Relaxed crystal structures

LiTi2CO2 (P-3m1), relaxed in r2SCAN:
{"group": "P-3m1", "cell": {"a": 2.975, "c": 7.375}, "sites": [["C", "1a", 0, 0, 0], ["Li", "1b", 0, 0, 0.5], ["Ti", "2d", "1/3", "2/3", 0.1658], ["O", "2d", "2/3", "1/3", 0.3248]]}

LiTi3C2O2 (R-3m), relaxed in r2SCAN:
{"group": "R-3m", "cell": {"a": 3.005, "c": 29.552}, "sites": [["Ti", "3a", 0, 0, 0], ["Li", "3b", 0, 0, 0.5], ["Ti", "6c", 0, 0, 0.2499], ["C", "6c", 0, 0, 0.3767], ["O", "6c", 0, 0, 0.1229]]}

LiTi5C4O2 (P-3m1), relaxed in r2SCAN:
{"group": "P-3m1", "cell": {"a": 3.031, "c": 14.808}, "sites": [["Ti", "1a", 0, 0, 0], ["C", "2d", "1/3", "2/3", 0.085], ["Ti", "2d", "2/3", "1/3", 0.1664], ["C", "2c", 0, 0, 0.2557], ["Ti", "2d", "1/3", "2/3", 0.3342], ["O", "2d", "2/3", "1/3", 0.4127], ["Li", "1b", 0, 0, 0.5]]}

ScTi4C4O (I4/m), relaxed in r2SCAN:
{"group": "I4/m", "cell": {"a": 6.959, "c": 4.308}, "sites": [["Sc", "2a", 0, 0, 0], ["Ti", "8h", 0.3945, 0.1907, 0], ["C", "8h", 0.1023, 0.3062, 0], ["O", "2b", 0, 0, 0.5]]}

LiTi8C7O2 (P-3m1), relaxed in r2SCAN:
{"group": "P-3m1", "cell": {"a": 3.039, "c": 22.335}, "sites": [["C", "1a", 0, 0, 0], ["Ti", "2d", "1/3", "2/3", 0.056], ["C", "2d", "2/3", "1/3", 0.1122], ["Ti", "2c", 0, 0, 0.1679], ["C", "2d", "1/3", "2/3", 0.2246], ["Ti", "2d", "2/3", "1/3", 0.2791], ["C", "2c", 0, 0, 0.3378], ["Ti", "2d", "1/3", "2/3", 0.3903], ["O", "2d", "2/3", "1/3", 0.4421], ["Li", "1b", 0, 0, 0.5]]}

LiTi6C5O2 (R-3m), relaxed in r2SCAN:
{"group": "R-3m", "cell": {"a": 3.036, "c": 51.903}, "sites": [["C", "3a", 0, 0, 0], ["Ti", "6c", 0, 0, 0.3572], ["C", "6c", 0, 0, 0.285], ["Ti", "6c", 0, 0, 0.0715], ["C", "6c", 0, 0, 0.4303], ["Ti", "6c", 0, 0, 0.2139], ["O", "6c", 0, 0, 0.1417], ["Li", "3b", 0, 0, 0.5]]}

LiTi6C5O2 (R-3m), relaxed in r2SCAN:
{"group": "R-3m", "cell": {"a": 3.032, "c": 104.053}, "sites": [["Ti", "3a", 0, 0, 0], ["C", "6c", 0, 0, 0.321], ["Ti", "6c", 0, 0, 0.3569], ["O", "6c", 0, 0, 0.0348], ["Li", "6c", 0, 0, 0.2863], ["O", "6c", 0, 0, 0.393], ["Ti", "6c", 0, 0, 0.0707], ["C", "6c", 0, 0, 0.2513], ["Ti", "6c", 0, 0, 0.4279], ["C", "6c", 0, 0, 0.1063], ["Ti", "6c", 0, 0, 0.2148], ["C", "6c", 0, 0, 0.4638], ["Ti", "6c", 0, 0, 0.1425], ["C", "6c", 0, 0, 0.1787], ["Ti", "3b", 0, 0, 0.5]]}

LiTi6C5O2 (R3m), relaxed in r2SCAN:
{"group": "R3m", "cell": {"a": 3.043, "c": 52.79}, "sites": [["C", "3a", 0, 0, 0], ["Ti", "3a", 0, 0, 0.69], ["Ti", "3a", 0, 0, 0.3098], ["C", "3a", 0, 0, 0.3808], ["C", "3a", 0, 0, 0.6192], ["Ti", "3a", 0, 0, 0.0703], ["Ti", "3a", 0, 0, 0.9298], ["C", "3a", 0, 0, 0.7618], ["C", "3a", 0, 0, 0.238], ["Ti", "3a", 0, 0, 0.4511], ["Ti", "3a", 0, 0, 0.5498], ["O", "3a", 0, 0, 0.138], ["O", "3a", 0, 0, 0.8598], ["Li", "3a", 0, 0, 0.1729]]}
